Relaxed surfaces of Gd2ZrO5 (P21/c)

Miller indices refer to the conventional cell with roughly a = 7.6 Å, b = 5.4 Å, c = 11.4 Å, beta = 108.0°. A slab's termination, or an adsorbate's site, needn't be the most stable one. Unless it was free, the lattice is the bulk crystal's, which may come from another functional.

A (21-1) slab (32 Gd, 80 O and 16 Zr atoms), relaxed in r2SCAN with the first 52 atoms held:
128
Lattice="12.5385 0 0 -5.9197 11.4538 0 0 0 27.7294" pbc="T T F"
O 0.389 3.431 11.651
O -0.883 7.568 11.843
O 3.155 1.934 11.924
O -2.752 9.752 12.014
Gd 11.422 1.799 12.071
Gd -0.716 5.351 12.182
Gd -3.437 7.541 12.161
Gd 2.837 7.55 12.168
Zr 2.368 3.817 12.322
Zr 8.638 3.817 12.322
Zr -0.591 9.544 12.322
Zr 5.678 9.544 12.322
Gd 1.9 0.084 12.476
Gd 8.174 0.093 12.483
Gd 5.453 2.283 12.462
Gd 5.853 5.835 12.573
O 1.569 9.335 12.63
O 1.581 5.7 12.72
O 5.62 0.066 12.801
O 4.348 4.203 12.993
O 4.358 11.107 13.109
O 10.469 3.618 13.285
O 4.88 7.9 13.323
O 7.685 2.246 13.352
O 7.971 5.547 13.362
O 0.17 1.387 13.869
O 6.935 10.064 13.861
O 2.225 3.551 14.406
O -0.866 5.904 14.368
O -3.364 7.833 14.444
O -0.58 9.205 14.378
O 2.747 0.344 14.62
O 2.757 7.248 14.737
O 1.486 11.385 14.928
O 5.524 5.751 15.01
O 5.537 2.115 15.099
Gd 1.252 5.616 15.156
Gd -1.069 11.358 15.246
Gd 1.652 9.168 15.267
Gd 5.206 11.367 15.253
Zr 1.428 1.907 15.407
Zr 7.697 1.907 15.407
Zr -1.532 7.634 15.407
Zr 4.737 7.634 15.407
Gd 7.821 6.1 15.547
Gd -1.996 3.91 15.568
Gd 4.268 3.901 15.561
O 9.857 1.699 15.715
Gd -4.317 9.652 15.658
O 3.95 9.517 15.805
O 7.988 3.883 15.886
O 6.717 8.02 16.078
O 7.327 1.503 8.189
O 1.226 1.778 8.334
O 4.404 7.427 8.334
O 1.057 9.554 8.27
O 4.337 0.078 8.413
O 4.656 4.178 8.577
O 4.808 11.067 8.599
O 9.151 3.745 8.762
O 7.494 9.702 8.801
Gd 3.223 9.382 9.004
Zr 0.393 11.401 9.009
Gd 9.412 1.436 9.148
Gd 6.708 3.556 9.125
O 7.577 6 9.096
Zr 0.17 0.171 9.205
Gd 0.379 3.561 9.333
Zr 9.585 5.628 9.253
Zr 3.626 5.783 9.264
O -2.47 7.685 9.271
Gd 6.386 7.835 9.343
Gd 3.432 1.929 9.428
O -0.77 5.504 9.372
Gd -2.795 9.946 9.435
Gd -0.069 7.802 9.458
O -0.961 1.913 9.812
O 2.054 7.205 9.935
O 2.441 4.14 10.133
O 2.12 0.256 10.198
O 5.586 1.763 10.231
O 2.199 11.216 10.184
O -0.557 9.853 10.302
O 4.553 6.237 10.87
O 4.318 9.005 10.892
O 9.262 2.099 11.308
O 9.642 5.424 11.258
O 6.471 11.196 11.273
O 6.811 4.025 11.378
O 7.03 7.996 11.534
O 0.076 3.455 16.195
O 0.295 7.426 16.351
O -2.157 9.352 16.422
O 0.634 0.254 16.456
O -2.537 6.027 16.471
O 2.788 2.445 16.838
O 2.553 5.214 16.86
O 7.662 1.597 17.427
O 4.907 0.235 17.545
O 1.519 9.688 17.499
O 4.985 11.195 17.531
O 4.664 7.311 17.597
O 5.052 4.246 17.794
O -4.472 9.537 17.917
Gd 9.9 1.504 18.294
Gd 7.174 3.648 18.271
Gd 3.674 9.522 18.302
Gd 0.719 3.615 18.386
O 7.876 5.947 18.358
Gd 6.727 7.89 18.396
O 9.575 3.766 18.459
Zr 3.479 5.668 18.465
Zr -2.479 5.823 18.476
Zr -5.603 11.28 18.524
O -0.472 5.45 18.634
Gd 0.398 7.895 18.605
Gd -2.307 10.015 18.581
Zr 6.712 0.05 18.72
Gd 3.882 2.069 18.726
O -0.389 1.749 18.928
O -2.046 7.706 18.968
O 2.297 0.384 19.13
O 2.449 7.272 19.152
O 2.768 11.373 19.316
O 2.701 4.023 19.395
O 5.879 9.673 19.396
O 6.048 1.897 19.46
O -0.222 9.947 19.54

A (21-1) slab (32 Gd, 80 O and 16 Zr atoms), relaxed in r2SCAN with the first 56 atoms held:
128
Lattice="12.5385 0 0 -5.9197 11.4538 0 0 0 27.2221" pbc="T T F"
O 7.222 1.571 11.292
O 4.107 7.371 11.321
O 1.016 9.724 11.283
O 4.438 0.199 11.359
O 4.629 4.164 11.535
O 4.639 11.068 11.651
O 9.287 3.751 11.843
O 7.406 9.571 11.924
O 7.418 5.935 12.014
Gd 3.134 9.436 12.071
Gd 9.454 1.534 12.182
Gd 0.469 3.733 12.168
Gd 6.733 3.724 12.161
Zr 0 0 12.322
Zr 6.269 0 12.322
Zr -2.96 5.727 12.322
Zr 3.309 5.727 12.322
Gd -0.114 7.73 12.483
Gd 6.15 7.721 12.476
Gd -2.835 9.92 12.462
Gd 3.485 2.018 12.573
O -0.8 5.519 12.63
O -0.787 1.883 12.72
O -2.668 7.703 12.801
O 1.98 0.386 12.993
O 1.99 7.29 13.109
O 2.512 4.083 13.323
O 2.181 11.254 13.285
O 5.602 1.73 13.362
O -0.603 9.883 13.352
O 4.567 6.247 13.861
O 4.421 9.024 13.869
O 9.305 2.087 14.368
O 6.806 4.016 14.444
O 9.59 5.388 14.378
O 6.476 11.188 14.406
O 6.997 7.98 14.62
O 0.389 3.431 14.737
O -0.883 7.568 14.928
O 3.155 1.934 15.01
O -2.752 9.752 15.099
Gd 11.422 1.799 15.156
Gd -3.437 7.541 15.246
Gd -0.716 5.351 15.267
Gd 2.837 7.55 15.253
Zr 2.368 3.817 15.407
Zr 8.638 3.817 15.407
Zr -0.591 9.544 15.407
Zr 5.678 9.544 15.407
Gd 5.453 2.283 15.547
Gd 1.9 0.084 15.561
Gd 8.174 0.093 15.568
Gd 5.853 5.835 15.658
O 1.569 9.335 15.715
O 1.581 5.7 15.805
O 5.62 0.066 15.886
O -1.256 5.794 8.224
O -0.957 9.151 8.24
O -0.805 1.847 8.359
O 2.005 3.649 8.399
O -3.92 7.693 8.435
O 5.553 9.411 8.379
O 2.262 0.387 8.578
O 2.483 7.293 8.614
O 0.88 11.404 8.687
O 5.14 5.874 8.849
Gd 0.856 5.582 9.031
Zr -1.946 7.55 9.027
Zr 1.06 1.953 9.143
O 7.792 3.811 9.108
Gd 1.18 9.113 9.111
Gd -1.62 11.213 9.097
O 5.214 2.183 9.199
Zr 4.454 7.857 9.218
Gd 4.818 11.396 9.232
Zr 7.229 1.801 9.266
Gd 10.298 3.764 9.257
Gd 3.986 4.008 9.328
Gd 7.432 6.072 9.39
Gd -4.851 9.538 9.444
O 9.318 1.617 9.759
O 3.345 9.576 9.832
O -0.28 3.783 10.146
O 6.409 7.836 10.246
O 0.195 0.226 10.301
O -2.88 5.994 10.322
O -0.156 7.42 10.252
O -2.699 9.411 10.295
O 1.992 5.268 10.947
O 2.03 2.394 10.981
O 4.362 4.213 16.173
O 4.306 11.059 16.228
O 10.447 3.597 16.418
O 7.625 2.193 16.547
O 8.011 5.54 16.483
O 4.73 7.846 16.546
O 0.044 1.376 17.018
O 6.901 10.05 17.003
O -0.892 5.853 17.528
O -0.593 9.266 17.47
O -3.357 7.898 17.616
O 2.283 3.47 17.674
O 2.622 0.411 17.854
O 5.762 5.744 18.051
Gd 1.584 9.225 18.29
Gd -1.134 11.311 18.267
Gd 5.041 11.292 18.331
O 5.467 2.174 18.403
Gd 4.339 4.129 18.364
Gd 1.105 5.476 18.352
Zr 1.107 1.829 18.522
Zr 7.661 2.002 18.528
Gd -2.027 4.008 18.618
Gd 7.939 6.175 18.616
Zr 4.806 7.576 18.558
O 9.664 1.606 18.683
Zr -1.564 7.698 18.716
O 1.194 11.352 18.661
O 3.821 9.356 18.798
Gd -4.355 9.749 18.791
O 3.27 6.227 18.858
O 8.13 3.862 19.048
O 0.094 3.53 19.208
O 0.501 7.536 19.195
O 6.644 8.021 19.301
O 0.353 0.225 19.509
O -2.193 9.543 19.503
O -2.535 6.127 19.58

A (013) slab (32 Gd, 80 O and 16 Zr atoms), relaxed in r2SCAN with the first 54 atoms held:
128
Lattice="7.4973 0 0 -3.1472 19.6186 0 0 0 27.649" pbc="T T F"
O 3.915 13.169 11.616
O 0.313 5.997 11.732
O 6.065 3.186 11.913
O 2.463 15.901 11.875
O 2.861 7.171 11.964
Gd 0.573 8.337 12.027
Gd -1.451 11.992 11.972
Gd -1.001 18.157 12.02
Zr 2.175 5.268 12.318
Zr 5.924 5.268 12.318
Gd 4.227 8.929 12.283
Zr 0.601 15.077 12.318
Zr 4.35 15.077 12.318
Gd 0.123 1.607 12.354
Gd 3.777 2.199 12.61
Gd 2.204 11.998 12.617
O 1.489 3.365 12.672
O 5.782 7.35 12.724
Gd 2.654 18.163 12.665
O -1.26 14.254 12.762
O 4.037 4.539 12.905
O -2.713 16.985 13.021
O 2.358 0.45 13.164
O 5.489 0.822 13.3
O 4.492 10.972 13.255
O 0.419 16.966 13.416
O -0.084 11.602 13.715
O 1.287 14.011 13.934
O 0.784 8.647 14.233
O 6.358 5.173 14.349
O 4.209 14.642 14.394
O 1.992 5.545 14.485
O 3.915 8.628 14.628
O 0.313 1.455 14.744
O 2.463 11.36 14.887
O 2.918 18.264 14.925
O 2.861 2.63 14.977
Gd 0.573 3.796 15.039
Gd 6.046 7.451 14.984
Gd -1.001 13.615 15.032
Zr 2.175 0.727 15.331
Zr 5.924 0.727 15.331
Gd 4.227 4.388 15.295
Zr 0.601 10.536 15.331
Zr 4.35 10.536 15.331
Gd 4.473 16.685 15.366
Gd 2.204 7.457 15.629
Gd 0.63 17.277 15.622
O 5.782 2.809 15.736
Gd 2.654 13.621 15.677
O -1.658 18.442 15.685
O -1.26 9.713 15.774
O 4.037 -0.002 15.917
O 4.785 12.444 16.033
O 1.989 0.891 8.338
O -1.259 14.248 8.368
O 0.798 17.728 8.355
O -0.024 4.141 8.556
O 4.125 17.709 8.603
O 0.306 10.448 8.708
O 2.16 14.519 8.795
O 5.714 0.732 8.873
O 5.992 7.758 8.86
O 2.697 11.736 8.888
Gd -1.319 16.45 8.91
Gd 0.512 13.032 8.999
Gd 1.867 2.97 9.167
Zr 0.624 19.502 9.225
Gd 4.207 13.476 9.26
Zr -2.917 19.533 9.294
Gd 0.009 6.139 9.37
O 1.626 7.881 9.388
Zr -1.466 9.746 9.374
Zr 2.134 9.964 9.479
Gd 2.342 16.544 9.535
Gd 5.843 2.918 9.674
Gd 3.728 6.847 9.731
O -1.821 11.759 9.72
O 4.023 9.171 9.896
O -1.191 18.564 9.911
O 2.392 5.082 10.137
O 0.304 1.936 10.171
O 3.68 2.146 10.335
O 5.437 5.381 10.283
O 4.583 15.511 10.298
O -0.059 16.078 10.701
O 1.223 18.721 11.011
O 0.701 13.09 11.239
O -1.095 9.664 11.319
O 4.244 19.183 11.36
O 1.974 10.055 11.507
O -0.771 15.559 16.142
O 4.456 6.431 16.289
O 2.297 15.95 16.33
O 0.502 12.524 16.41
O -0.02 6.893 16.638
O 1.262 9.535 16.948
O 0.671 3.849 17.314
O 6.41 0.614 17.366
O 4.117 10.102 17.351
O 1.959 0.913 17.512
O 4.046 4.059 17.478
O 2.394 7.049 17.738
O 4.677 16.442 17.753
O 3.024 13.855 17.929
Gd -2.525 18.767 17.917
Gd 6.004 3.077 17.975
Gd -1.139 9.069 18.114
Zr -0.931 15.65 18.17
Zr 2.669 15.868 18.275
O -0.423 17.733 18.261
Gd 1.194 19.474 18.279
Zr 0.579 6.112 18.424
Zr 4.12 6.081 18.355
Gd 4.493 12.137 18.389
Gd 2.483 3.024 18.482
Gd 0.691 12.581 18.65
Gd 2.522 9.163 18.739
O 6.133 5.263 18.776
O -1.494 13.878 18.761
O 2.708 17.856 18.789
O -0.957 11.094 18.854
O 0.897 15.166 18.941
O 4.575 7.904 19.046
O 4.374 1.854 19.093
O 2.361 5.104 19.311
O 0.405 7.886 19.294
O 2.462 11.365 19.281
